Relaxed structures from a DFT study of O at the Σ5 (001) twist grain boundary in bcc Mo

They can include metastable forms and reference structures, such as a clean host or a free molecule. Learned potentials proposed many of the starting structures, and made any amorphous part.

A periodic cell (163 Mo and 1 O atoms), relaxed in r2SCAN with the first 32 atoms held:
164
Lattice="9.9636 0 0 0 9.9636 0 -1.9842 1.9842 26.1971" pbc="T T T"
Mo 8.542 0.077 0
Mo 5.398 1.915 0
Mo 3.56 5.059 0
Mo 0.416 6.897 0
Mo 2.547 2.244 0.391
Mo 6.412 4.729 0.389
Mo 7.529 7.226 0.391
Mo 1.431 9.711 0.389
Mo 3.637 0.346 1.726
Mo 0.344 1.646 1.73
Mo 8.619 5.328 1.726
Mo 5.326 6.629 1.73
Mo 7.367 2.426 1.924
Mo 4.48 3.487 1.946
Mo 1.596 4.55 1.923
Mo 2.384 7.408 1.924
Mo 9.462 8.469 1.946
Mo 6.578 9.532 1.923
Mo 4.986 2.981 24.251
Mo 1.066 5.079 24.274
Mo 3.925 5.868 24.273
Mo 0.004 7.963 24.251
Mo 6.049 10.062 24.274
Mo -1.057 10.85 24.273
Mo 1.845 2.138 24.471
Mo -1.837 3.827 24.467
Mo 6.827 7.12 24.471
Mo 3.145 8.81 24.467
Mo 6.228 4.914 25.808
Mo -1.239 6.03 25.807
Mo 1.246 9.896 25.808
Mo 3.743 11.012 25.807
Mo 8.493 0.508 3.425
Mo 5.461 1.509 3.423
Mo 2.487 2.467 3.408
Mo 9.468 3.498 3.417
Mo 6.484 4.535 3.398
Mo 3.509 5.49 3.418
Mo 0.478 6.493 3.417
Mo 7.471 7.451 3.409
Mo 4.488 8.482 3.413
Mo 1.502 9.516 3.403
Mo 5.484 6.512 4.949
Mo 3.493 0.515 4.958
Mo 0.498 1.529 4.954
Mo 7.473 2.514 4.995
Mo 4.491 3.513 5.001
Mo 1.506 4.506 4.998
Mo 8.478 5.491 4.952
Mo 2.492 7.499 4.99
Mo 9.473 8.493 5.012
Mo 6.487 9.492 5.004
Mo 6.485 4.522 6.544
Mo 4.496 8.511 6.549
Mo 8.483 0.526 6.576
Mo 5.487 1.532 6.574
Mo 2.501 2.524 6.565
Mo -0.487 3.516 6.56
Mo 3.499 5.516 6.558
Mo 0.503 6.512 6.554
Mo 7.484 7.513 6.566
Mo 1.5 9.503 6.557
Mo 0.508 1.54 8.12
Mo 7.481 2.53 8.13
Mo 4.498 3.527 8.144
Mo 8.475 5.52 8.116
Mo 5.489 6.523 8.096
Mo 2.511 7.523 8.117
Mo 3.495 10.517 8.129
Mo 1.507 4.535 8.158
Mo -0.477 8.5 8.177
Mo 6.489 9.516 8.174
Mo 5.484 1.578 9.732
Mo 2.518 2.608 9.741
Mo -0.451 3.522 9.709
Mo 6.472 4.539 9.678
Mo 3.502 5.51 9.705
Mo 0.524 6.511 9.677
Mo 7.499 7.558 9.723
Mo 4.519 8.536 9.683
Mo 1.497 9.521 9.697
Mo 8.475 10.466 9.73
Mo 5.484 6.546 11.142
Mo 0.554 1.572 11.189
Mo 7.601 2.61 11.206
Mo 8.382 5.415 11.181
Mo 2.663 7.585 11.22
Mo 3.368 10.515 11.206
Mo 4.59 3.559 11.293
Mo 1.383 4.766 11.427
Mo -0.255 8.29 11.398
Mo 6.288 9.681 11.407
Mo 7.438 7.734 12.68
Mo 8.564 10.186 12.66
Mo 2.566 3.013 12.862
Mo -0.36 3.02 13.12
Mo 4.602 7.962 13.103
Mo 1.392 9.97 13.148
Mo 6.25 5.001 13.157
O 4.253 4.298 13.356
Mo 1.846 6.873 13.415
Mo 6.767 1.962 13.458
Mo -0.795 5.881 13.48
Mo 4.234 10.827 13.481
Mo 3.945 5.873 14.808
Mo -0.093 8.02 14.806
Mo 6.125 9.773 14.832
Mo 4.873 3.007 14.909
Mo 1.04 4.834 14.895
Mo 1.924 1.851 14.998
Mo 7.922 3.943 14.983
Mo 6.886 6.839 14.992
Mo 2.976 8.89 14.981
Mo -0.947 11 15.02
Mo 4.94 7.9 16.446
Mo 6.933 1.935 16.503
Mo -0.035 2.957 16.505
Mo 2.945 3.914 16.492
Mo 5.948 4.922 16.497
Mo -0.987 5.935 16.493
Mo 1.967 6.899 16.47
Mo 7.966 8.911 16.486
Mo 0.998 9.885 16.489
Mo 4.007 10.888 16.5
Mo 4.962 2.941 18.046
Mo 3.968 5.927 18.027
Mo -0.018 7.924 18.03
Mo 5.98 9.909 18.037
Mo 1.979 1.935 18.086
Mo 7.954 3.943 18.083
Mo 0.985 4.936 18.058
Mo 6.958 6.924 18.071
Mo 2.98 8.908 18.072
Mo -1.003 10.915 18.079
Mo 6.965 1.956 19.635
Mo -0.009 2.951 19.647
Mo 2.981 3.943 19.633
Mo 5.969 4.941 19.642
Mo -1.007 5.944 19.642
Mo 1.985 6.937 19.625
Mo 4.974 7.93 19.622
Mo 7.964 8.928 19.631
Mo 0.995 9.919 19.643
Mo 3.981 10.917 19.64
Mo 1.979 1.965 21.243
Mo 4.976 2.958 21.193
Mo 7.976 3.955 21.244
Mo 0.992 4.958 21.202
Mo 3.98 5.945 21.189
Mo 6.961 6.947 21.24
Mo -0.003 7.942 21.187
Mo 2.998 8.935 21.242
Mo 5.974 9.936 21.194
Mo -1.002 10.926 21.205
Mo 6.971 1.995 22.775
Mo 0 2.97 22.787
Mo 2.992 3.947 22.779
Mo 6.016 4.969 22.795
Mo -1.034 5.954 22.794
Mo 1.99 6.976 22.773
Mo 4.981 7.95 22.777
Mo 7.973 8.928 22.78
Mo 1.036 9.948 22.795
Mo 3.95 10.935 22.795

A periodic cell (164 Mo and 1 O atoms), relaxed in r2SCAN with the first 32 atoms held:
165
Lattice="9.9636 0 0 0 9.9636 0 -1.9842 1.9842 26.1971" pbc="T T T"
Mo 8.542 0.077 0
Mo 5.398 1.915 0
Mo 3.56 5.059 0
Mo 0.416 6.897 0
Mo 2.547 2.244 0.391
Mo 6.412 4.729 0.389
Mo 7.529 7.226 0.391
Mo 1.431 9.711 0.389
Mo 3.637 0.346 1.726
Mo 0.344 1.646 1.73
Mo 8.619 5.328 1.726
Mo 5.326 6.629 1.73
Mo 7.367 2.426 1.924
Mo 4.48 3.487 1.946
Mo 1.596 4.55 1.923
Mo 2.384 7.408 1.924
Mo 9.462 8.469 1.946
Mo 6.578 9.532 1.923
Mo 4.986 2.981 24.251
Mo 1.066 5.079 24.274
Mo 3.925 5.868 24.273
Mo 0.004 7.963 24.251
Mo 6.049 10.062 24.274
Mo -1.057 10.85 24.273
Mo 1.845 2.138 24.471
Mo -1.837 3.827 24.467
Mo 6.827 7.12 24.471
Mo 3.145 8.81 24.467
Mo 6.228 4.914 25.808
Mo -1.239 6.03 25.807
Mo 1.246 9.896 25.808
Mo 3.743 11.012 25.807
Mo 8.488 0.496 3.416
Mo 5.457 1.497 3.41
Mo 2.485 2.455 3.398
Mo 9.464 3.487 3.406
Mo 6.48 4.521 3.394
Mo 3.507 5.476 3.416
Mo 0.475 6.479 3.41
Mo 7.466 7.434 3.397
Mo 4.482 8.468 3.405
Mo 1.498 9.504 3.392
Mo 3.488 0.489 4.941
Mo 0.495 1.506 4.939
Mo 8.469 5.47 4.942
Mo 5.476 6.486 4.939
Mo 7.47 2.49 4.982
Mo 4.485 3.485 4.996
Mo 1.498 4.484 4.987
Mo 2.486 7.472 4.98
Mo 9.466 8.469 4.995
Mo 6.481 9.464 4.987
Mo 5.475 1.496 6.546
Mo 2.49 2.493 6.546
Mo 9.467 3.489 6.54
Mo 6.474 4.484 6.536
Mo 0.497 6.476 6.545
Mo 7.474 7.471 6.544
Mo 4.487 8.466 6.533
Mo 1.49 9.471 6.528
Mo 3.49 5.473 6.554
Mo 8.47 10.459 6.552
Mo 0.495 1.502 8.084
Mo 7.481 2.489 8.106
Mo 1.491 4.499 8.148
Mo 8.459 5.48 8.1
Mo 5.479 6.471 8.084
Mo 2.495 7.472 8.098
Mo -0.499 8.46 8.139
Mo 6.478 9.473 8.137
Mo 3.481 10.462 8.092
Mo 4.488 3.47 8.151
Mo 4.521 8.463 9.643
Mo 1.459 9.471 9.637
Mo 5.474 1.485 9.674
Mo 2.5 2.524 9.7
Mo -0.481 3.49 9.673
Mo 6.461 4.479 9.667
Mo 3.478 5.444 9.703
Mo 0.506 6.486 9.674
Mo 7.492 7.509 9.7
Mo 8.45 10.423 9.705
Mo 0.495 1.516 11.141
Mo 5.486 6.453 11.141
Mo 2.603 7.534 11.13
Mo 3.375 10.395 11.134
Mo 7.569 2.557 11.172
Mo 8.373 5.41 11.174
Mo 4.665 3.302 11.383
Mo 1.314 4.668 11.386
Mo -0.325 8.328 11.358
Mo 6.305 9.605 11.36
Mo 2.431 2.768 12.693
Mo 3.548 5.201 12.697
Mo 7.448 7.713 12.691
Mo 8.497 10.222 12.694
O 2.99 8.967 12.805
Mo -0.451 3.062 13.087
Mo 6.432 4.909 13.087
Mo 4.781 7.837 13.25
Mo 1.197 10.096 13.257
Mo 6.699 2.053 13.503
Mo -0.716 5.918 13.504
Mo 1.724 7.036 13.481
Mo 4.259 10.9 13.484
Mo 4.814 3.147 14.814
Mo 1.169 4.822 14.809
Mo -0.159 8.142 14.839
Mo 6.143 9.787 14.832
Mo 1.93 1.914 15.036
Mo 4.053 6.055 15.036
Mo 6.943 6.867 15.044
Mo 2.993 8.966 15.037
Mo -0.961 11.066 15.046
Mo 7.974 3.986 15.052
Mo 6.931 1.985 16.504
Mo -0.012 3.008 16.529
Mo 2.991 3.985 16.534
Mo 5.995 4.962 16.534
Mo -0.949 5.984 16.508
Mo 1.959 6.98 16.485
Mo 4.982 7.981 16.529
Mo 7.973 8.966 16.537
Mo 1 9.953 16.535
Mo 4.023 10.953 16.489
Mo 4.974 2.99 18.049
Mo 1.998 1.983 18.102
Mo 7.973 3.982 18.112
Mo 1.008 4.978 18.052
Mo 3.987 5.981 18.094
Mo 6.979 6.962 18.108
Mo -0.008 7.976 18.053
Mo 2.992 8.964 18.096
Mo 5.99 9.956 18.056
Mo -0.994 10.967 18.101
Mo 6.973 1.992 19.647
Mo 1.993 6.976 19.64
Mo 3.988 10.956 19.649
Mo 0.004 2.99 19.659
Mo 2.992 3.979 19.656
Mo 5.983 4.974 19.664
Mo -0.992 5.976 19.655
Mo 4.983 7.969 19.66
Mo 7.974 8.961 19.658
Mo 1.003 9.959 19.666
Mo 4.984 2.986 21.201
Mo 1.001 4.983 21.208
Mo 3.987 5.971 21.215
Mo 0.004 7.968 21.202
Mo 5.981 9.965 21.209
Mo -0.994 10.953 21.217
Mo 1.988 1.989 21.255
Mo 7.985 3.979 21.26
Mo 6.969 6.971 21.256
Mo 3.003 8.96 21.255
Mo 6.976 2.007 22.784
Mo 0.005 2.984 22.793
Mo 2.996 3.958 22.79
Mo 6.02 4.981 22.804
Mo -1.03 5.968 22.802
Mo 1.994 6.99 22.782
Mo 4.986 7.965 22.793
Mo 7.978 8.94 22.79
Mo 1.04 9.963 22.805
Mo 3.952 10.949 22.799

A slab (164 Mo and 1 O atoms), relaxed in r2SCAN with the first 32 atoms held:
165
Lattice="9.9636 0 0 0 9.9636 0 0 0 38.3" pbc="T T F"
Mo 6.091 0.108 15.738
Mo 8.925 0.887 15.743
Mo 5.013 2.987 15.703
Mo 1.109 5.09 15.738
Mo 3.943 5.869 15.743
Mo 0.031 7.969 15.703
Mo 1.841 2.189 15.95
Mo 8.189 3.787 15.952
Mo 6.823 7.171 15.95
Mo 3.207 8.769 15.952
Mo 3.747 1.057 17.239
Mo 6.282 4.921 17.241
Mo 8.729 6.039 17.239
Mo 1.3 9.903 17.241
Mo 6.525 2.136 17.725
Mo 3.495 3.86 17.706
Mo 1.543 7.118 17.725
Mo 8.477 8.842 17.706
Mo 9.441 1.721 18.032
Mo 0.591 4.265 18.031
Mo 4.458 6.703 18.032
Mo 5.572 9.247 18.031
Mo 1.653 2.368 19.405
Mo 8.374 3.621 19.4
Mo 6.635 7.35 19.405
Mo 3.392 8.603 19.4
Mo 7.506 0.505 19.589
Mo 4.61 1.551 19.585
Mo 5.417 4.436 19.588
Mo 2.524 5.487 19.589
Mo 9.592 6.533 19.585
Mo 0.435 9.418 19.588
O 4.485 9.43 5.085
Mo 5.783 0.053 6.364
Mo 3.159 8.895 6.391
Mo 8.838 0.86 6.516
Mo 2.055 2.216 6.525
Mo 5.113 2.818 6.537
Mo 8.116 4.194 6.495
Mo 0.865 4.801 6.493
Mo 4.009 6.139 6.545
Mo 6.979 6.755 6.524
Mo 0.22 8.112 6.513
Mo 1.035 0.018 7.898
Mo 7.025 1.99 7.947
Mo 0.035 2.966 7.931
Mo 3.038 4.01 7.921
Mo 5.992 4.965 7.935
Mo 8.998 6.005 7.946
Mo 2.016 6.973 7.94
Mo 7.995 8.964 7.893
Mo 4.014 1.023 7.968
Mo 5.018 7.952 7.968
Mo 6.014 0 9.524
Mo 8.999 0.982 9.543
Mo 8.006 3.979 9.541
Mo 1.029 4.994 9.53
Mo 0.043 7.987 9.533
Mo 3.021 8.972 9.537
Mo 2.019 2.01 9.566
Mo 5.018 2.999 9.56
Mo 4.016 5.967 9.571
Mo 7.017 6.966 9.565
Mo 1.031 0.005 11.091
Mo 4.012 1.001 11.107
Mo 7.007 1.989 11.099
Mo 0.03 2.985 11.092
Mo 3.023 3.986 11.094
Mo 6.019 4.981 11.109
Mo 9.001 5.989 11.107
Mo 2.026 6.983 11.1
Mo 5.017 7.969 11.098
Mo 8.008 8.964 11.079
Mo 6.012 0.011 12.667
Mo 9.005 0.984 12.673
Mo 2.017 1.998 12.723
Mo 5.013 2.988 12.67
Mo 8.016 3.98 12.716
Mo 1.029 4.993 12.67
Mo 4.024 5.972 12.682
Mo 6.999 6.979 12.723
Mo 0.034 7.975 12.661
Mo 3.033 8.962 12.716
Mo 7.006 2.013 14.23
Mo 0.032 2.991 14.222
Mo 3.024 3.965 14.228
Mo 2.024 6.997 14.23
Mo 5.016 7.973 14.223
Mo 8.008 8.948 14.223
Mo 1.071 0.011 14.255
Mo 3.98 0.988 14.259
Mo 6.056 4.991 14.259
Mo 8.962 5.969 14.259
Mo 2.522 0.504 21.052
Mo 9.501 1.537 21.054
Mo 6.526 2.494 21.066
Mo 3.499 3.496 21.064
Mo 0.528 4.455 21.055
Mo 7.504 5.486 21.051
Mo 4.519 6.518 21.055
Mo 1.545 7.476 21.066
Mo 8.481 8.478 21.064
Mo 5.51 9.437 21.054
Mo 1.528 2.488 22.621
Mo 8.499 3.503 22.622
Mo 6.51 7.47 22.621
Mo 3.518 8.485 22.622
Mo 7.503 0.505 22.658
Mo 4.517 1.502 22.659
Mo 5.509 4.49 22.658
Mo 2.521 5.487 22.658
Mo 9.499 6.484 22.658
Mo 0.527 9.472 22.658
Mo 2.521 0.503 24.197
Mo 9.496 1.506 24.197
Mo 6.511 2.498 24.196
Mo 3.518 3.491 24.203
Mo 0.531 4.49 24.197
Mo 7.503 5.485 24.197
Mo 4.514 6.488 24.197
Mo 1.529 7.48 24.196
Mo 8.499 8.473 24.203
Mo 5.513 9.472 24.196
Mo 7.502 0.508 25.805
Mo 4.522 1.503 25.803
Mo 1.528 2.497 25.782
Mo 8.497 3.492 25.796
Mo 5.511 4.489 25.803
Mo 2.52 5.49 25.804
Mo 9.504 6.485 25.803
Mo 6.51 7.479 25.782
Mo 3.515 8.474 25.796
Mo 0.529 9.471 25.803
Mo 2.521 0.495 27.345
Mo 9.487 1.502 27.342
Mo 6.509 2.498 27.318
Mo 3.529 3.493 27.345
Mo 0.53 4.501 27.341
Mo 7.503 5.477 27.345
Mo 4.505 6.484 27.342
Mo 1.527 7.48 27.318
Mo 8.511 8.475 27.345
Mo 5.512 9.483 27.341
Mo 1.526 2.497 28.9
Mo 6.508 7.479 28.9
Mo 7.484 0.514 28.982
Mo 4.525 1.522 28.984
Mo 8.492 3.476 28.983
Mo 5.531 4.482 28.982
Mo 2.502 5.496 28.982
Mo 9.507 6.504 28.984
Mo 3.51 8.457 28.983
Mo 0.549 9.463 28.983
Mo 6.51 2.5 30.324
Mo 1.528 7.482 30.324
Mo 2.536 0.636 30.422
Mo 9.626 1.488 30.421
Mo 3.388 3.51 30.424
Mo 0.515 4.362 30.42
Mo 7.517 5.617 30.422
Mo 4.644 6.47 30.421
Mo 8.37 8.491 30.424
Mo 5.497 9.344 30.42
Mo 1.526 2.5 31.806
Mo 6.507 7.482 31.806

A slab (164 Mo and 1 O atoms), relaxed in r2SCAN with the first 32 atoms held:
165
Lattice="9.9636 0 0 0 9.9636 0 0 0 38.3" pbc="T T F"
Mo 6.091 0.108 15.738
Mo 8.925 0.887 15.743
Mo 5.013 2.987 15.703
Mo 1.109 5.09 15.738
Mo 3.943 5.869 15.743
Mo 0.031 7.969 15.703
Mo 1.841 2.189 15.95
Mo 8.189 3.787 15.952
Mo 6.823 7.171 15.95
Mo 3.207 8.769 15.952
Mo 3.747 1.057 17.239
Mo 6.282 4.921 17.241
Mo 8.729 6.039 17.239
Mo 1.3 9.903 17.241
Mo 6.525 2.136 17.725
Mo 3.495 3.86 17.706
Mo 1.543 7.118 17.725
Mo 8.477 8.842 17.706
Mo 9.441 1.721 18.032
Mo 0.591 4.265 18.031
Mo 4.458 6.703 18.032
Mo 5.572 9.247 18.031
Mo 1.653 2.368 19.405
Mo 8.374 3.621 19.4
Mo 6.635 7.35 19.405
Mo 3.392 8.603 19.4
Mo 7.506 0.505 19.589
Mo 4.61 1.551 19.585
Mo 5.417 4.436 19.588
Mo 2.524 5.487 19.589
Mo 9.592 6.533 19.585
Mo 0.435 9.418 19.588
O 1.554 8.491 5.082
Mo 0.253 7.908 6.373
Mo 2.867 9.046 6.38
Mo 9.041 1.227 6.517
Mo 2.061 1.824 6.545
Mo 5.172 3.18 6.493
Mo 7.892 3.777 6.495
Mo 0.931 5.151 6.536
Mo 3.992 5.746 6.52
Mo 7.164 7.1 6.524
Mo 5.823 9.832 6.514
Mo 7.013 1.963 7.94
Mo 0.054 3.011 7.931
Mo 3.009 3.959 7.925
Mo 6.012 5.008 7.939
Mo 5.013 7.957 7.89
Mo 8.015 8.968 7.888
Mo 1.029 0.021 7.973
Mo 4.035 0.993 7.95
Mo 8.984 5.98 7.953
Mo 2.034 6.948 7.966
Mo 5.018 2.98 9.526
Mo 8.005 3.988 9.541
Mo 0.031 7.973 9.521
Mo 3.027 8.96 9.537
Mo 6.006 9.951 9.539
Mo 8.996 1.002 9.552
Mo 2.032 2 9.581
Mo 1.029 4.976 9.564
Mo 4.028 5.96 9.553
Mo 7.012 6.986 9.556
Mo 1.035 0 11.109
Mo 4.017 0.99 11.112
Mo 7.004 1.985 11.095
Mo 0.034 2.988 11.098
Mo 3.028 3.979 11.095
Mo 6.021 4.986 11.105
Mo 8.999 5.983 11.112
Mo 2.029 6.971 11.096
Mo 5.021 7.966 11.08
Mo 8.006 8.965 11.079
Mo 6.013 0.004 12.671
Mo 9.003 0.985 12.677
Mo 2.015 1.994 12.727
Mo 5.017 2.987 12.66
Mo 8.016 3.979 12.716
Mo 1.031 4.992 12.679
Mo 4.022 5.966 12.676
Mo 6.997 6.98 12.72
Mo 0.034 7.968 12.659
Mo 3.034 8.963 12.715
Mo 7.004 2.013 14.231
Mo 0.033 2.988 14.222
Mo 3.027 3.966 14.228
Mo 2.024 6.995 14.229
Mo 5.015 7.968 14.217
Mo 8.008 8.949 14.224
Mo 1.074 0.008 14.26
Mo 3.979 0.985 14.259
Mo 6.055 4.989 14.262
Mo 8.96 5.97 14.26
Mo 2.522 0.504 21.052
Mo 9.5 1.537 21.055
Mo 6.526 2.494 21.066
Mo 3.499 3.496 21.064
Mo 0.528 4.455 21.054
Mo 7.504 5.486 21.051
Mo 4.519 6.518 21.054
Mo 1.544 7.476 21.066
Mo 8.481 8.478 21.064
Mo 5.51 9.437 21.055
Mo 1.528 2.488 22.621
Mo 8.499 3.503 22.622
Mo 6.51 7.47 22.621
Mo 3.517 8.485 22.622
Mo 7.503 0.505 22.658
Mo 4.517 1.502 22.659
Mo 5.509 4.49 22.658
Mo 2.521 5.487 22.658
Mo 9.499 6.484 22.659
Mo 0.527 9.472 22.658
Mo 2.521 0.503 24.197
Mo 9.496 1.507 24.197
Mo 6.511 2.498 24.196
Mo 3.517 3.491 24.203
Mo 0.531 4.49 24.196
Mo 7.502 5.485 24.197
Mo 4.514 6.488 24.197
Mo 1.529 7.48 24.196
Mo 8.499 8.473 24.203
Mo 5.513 9.472 24.197
Mo 7.501 0.508 25.804
Mo 4.521 1.503 25.803
Mo 1.528 2.497 25.782
Mo 8.497 3.493 25.796
Mo 5.511 4.489 25.803
Mo 2.519 5.49 25.804
Mo 9.503 6.485 25.803
Mo 6.509 7.479 25.782
Mo 3.515 8.474 25.796
Mo 0.529 9.471 25.803
Mo 2.521 0.495 27.345
Mo 9.486 1.503 27.342
Mo 6.508 2.498 27.317
Mo 3.529 3.493 27.345
Mo 0.529 4.501 27.341
Mo 7.503 5.477 27.345
Mo 4.505 6.484 27.342
Mo 1.526 7.48 27.318
Mo 8.51 8.475 27.345
Mo 5.511 9.483 27.341
Mo 1.525 2.497 28.9
Mo 6.507 7.479 28.9
Mo 7.484 0.515 28.982
Mo 4.524 1.523 28.984
Mo 8.492 3.476 28.983
Mo 5.531 4.482 28.982
Mo 2.502 5.497 28.982
Mo 9.506 6.505 28.984
Mo 3.51 8.458 28.983
Mo 0.549 9.464 28.983
Mo 6.51 2.5 30.324
Mo 1.528 7.482 30.324
Mo 2.535 0.636 30.422
Mo 9.625 1.488 30.421
Mo 3.387 3.51 30.424
Mo 0.515 4.363 30.42
Mo 7.517 5.618 30.422
Mo 4.643 6.47 30.421
Mo 8.369 8.491 30.424
Mo 5.497 9.345 30.42
Mo 1.525 2.501 31.806
Mo 6.507 7.482 31.806

A slab (164 Mo and 1 O atoms), relaxed in r2SCAN with the first 32 atoms held:
165
Lattice="9.9636 0 0 0 9.9636 0 0 0 38.3" pbc="T T F"
Mo 6.091 0.108 15.738
Mo 8.925 0.887 15.743
Mo 5.013 2.987 15.703
Mo 1.109 5.09 15.738
Mo 3.943 5.869 15.743
Mo 0.031 7.969 15.703
Mo 1.841 2.189 15.95
Mo 8.189 3.787 15.952
Mo 6.823 7.171 15.95
Mo 3.207 8.769 15.952
Mo 3.747 1.057 17.239
Mo 6.282 4.921 17.241
Mo 8.729 6.039 17.239
Mo 1.3 9.903 17.241
Mo 6.525 2.136 17.725
Mo 3.495 3.86 17.706
Mo 1.543 7.118 17.725
Mo 8.477 8.842 17.706
Mo 9.441 1.721 18.032
Mo 0.591 4.265 18.031
Mo 4.458 6.703 18.032
Mo 5.572 9.247 18.031
Mo 1.653 2.368 19.405
Mo 8.374 3.621 19.4
Mo 6.635 7.35 19.405
Mo 3.392 8.603 19.4
Mo 7.506 0.505 19.589
Mo 4.61 1.551 19.585
Mo 5.417 4.436 19.588
Mo 2.524 5.487 19.589
Mo 9.592 6.533 19.585
Mo 0.435 9.418 19.588
O 9.51 9.454 5.076
Mo 9.139 0.859 6.377
Mo 9.873 8.085 6.377
Mo 5.868 0.058 6.543
Mo 5.176 3.189 6.506
Mo 7.981 3.722 6.503
Mo 1.05 5.261 6.495
Mo 3.865 5.766 6.504
Mo 3.16 8.917 6.548
Mo 1.92 1.98 6.555
Mo 7.098 6.988 6.558
Mo 4.013 0.988 7.92
Mo 7.01 1.969 7.936
Mo 0.047 2.988 7.92
Mo 3.003 3.946 7.925
Mo 6.031 5.018 7.928
Mo 8.985 5.974 7.923
Mo 2.026 6.998 7.936
Mo 5.021 7.975 7.915
Mo 7.978 8.956 7.949
Mo 1.055 0.009 7.955
Mo 9.006 0.99 9.528
Mo 5.016 2.995 9.529
Mo 8.012 3.976 9.541
Mo 1.019 4.991 9.527
Mo 4.019 5.968 9.531
Mo 0.027 7.971 9.525
Mo 5.998 0.005 9.562
Mo 2.03 1.996 9.583
Mo 7.001 6.97 9.584
Mo 3.036 8.964 9.573
Mo 1.037 0 11.104
Mo 4.01 0.999 11.102
Mo 7.008 1.991 11.096
Mo 0.035 2.989 11.091
Mo 3.016 3.985 11.089
Mo 6.022 4.977 11.101
Mo 8.995 5.976 11.102
Mo 2.023 6.98 11.095
Mo 5.019 7.967 11.091
Mo 8.002 8.96 11.092
Mo 6.009 0.008 12.679
Mo 9.002 0.987 12.667
Mo 2.014 1.995 12.728
Mo 5.015 2.988 12.661
Mo 8.014 3.98 12.714
Mo 1.029 4.989 12.667
Mo 4.021 5.966 12.67
Mo 6.999 6.977 12.729
Mo 0.034 7.968 12.659
Mo 3.033 8.963 12.725
Mo 7.005 2.012 14.23
Mo 0.033 2.989 14.22
Mo 3.025 3.968 14.226
Mo 2.024 6.994 14.229
Mo 5.015 7.968 14.22
Mo 8.007 8.947 14.226
Mo 1.07 0.007 14.258
Mo 3.977 0.989 14.256
Mo 6.053 4.985 14.258
Mo 8.96 5.97 14.257
Mo 2.522 0.504 21.051
Mo 9.5 1.537 21.055
Mo 6.526 2.494 21.066
Mo 3.499 3.496 21.064
Mo 0.528 4.455 21.054
Mo 7.504 5.486 21.052
Mo 4.519 6.519 21.055
Mo 1.544 7.476 21.066
Mo 8.481 8.478 21.064
Mo 5.51 9.437 21.055
Mo 1.528 2.489 22.621
Mo 8.499 3.504 22.622
Mo 6.51 7.471 22.621
Mo 3.517 8.486 22.622
Mo 7.503 0.506 22.658
Mo 4.517 1.503 22.658
Mo 5.508 4.491 22.658
Mo 2.521 5.488 22.658
Mo 9.499 6.485 22.659
Mo 0.527 9.473 22.658
Mo 2.52 0.505 24.197
Mo 9.496 1.508 24.197
Mo 6.511 2.5 24.196
Mo 3.517 3.493 24.203
Mo 0.53 4.491 24.196
Mo 7.502 5.486 24.197
Mo 4.514 6.49 24.197
Mo 1.529 7.481 24.196
Mo 8.499 8.475 24.203
Mo 5.512 9.473 24.197
Mo 7.501 0.51 25.804
Mo 4.521 1.505 25.803
Mo 1.527 2.499 25.782
Mo 8.497 3.494 25.796
Mo 5.511 4.491 25.802
Mo 2.519 5.492 25.804
Mo 9.503 6.487 25.803
Mo 6.509 7.481 25.782
Mo 3.515 8.476 25.796
Mo 0.529 9.473 25.803
Mo 2.521 0.498 27.345
Mo 9.486 1.505 27.342
Mo 6.508 2.5 27.317
Mo 3.528 3.496 27.345
Mo 0.529 4.504 27.341
Mo 7.503 5.48 27.345
Mo 4.504 6.487 27.342
Mo 1.526 7.482 27.318
Mo 8.51 8.478 27.345
Mo 5.511 9.486 27.341
Mo 1.525 2.5 28.9
Mo 6.507 7.481 28.9
Mo 7.483 0.517 28.982
Mo 4.524 1.525 28.984
Mo 8.492 3.478 28.983
Mo 5.531 4.485 28.982
Mo 2.502 5.499 28.983
Mo 9.506 6.507 28.984
Mo 3.51 8.46 28.983
Mo 0.549 9.466 28.982
Mo 6.508 2.503 30.324
Mo 1.526 7.484 30.324
Mo 2.534 0.639 30.422
Mo 9.626 1.491 30.421
Mo 3.389 3.512 30.424
Mo 0.514 4.365 30.42
Mo 7.516 5.621 30.422
Mo 4.644 6.473 30.421
Mo 8.37 8.494 30.424
Mo 5.495 9.347 30.42
Mo 1.525 2.504 31.806
Mo 6.507 7.486 31.806
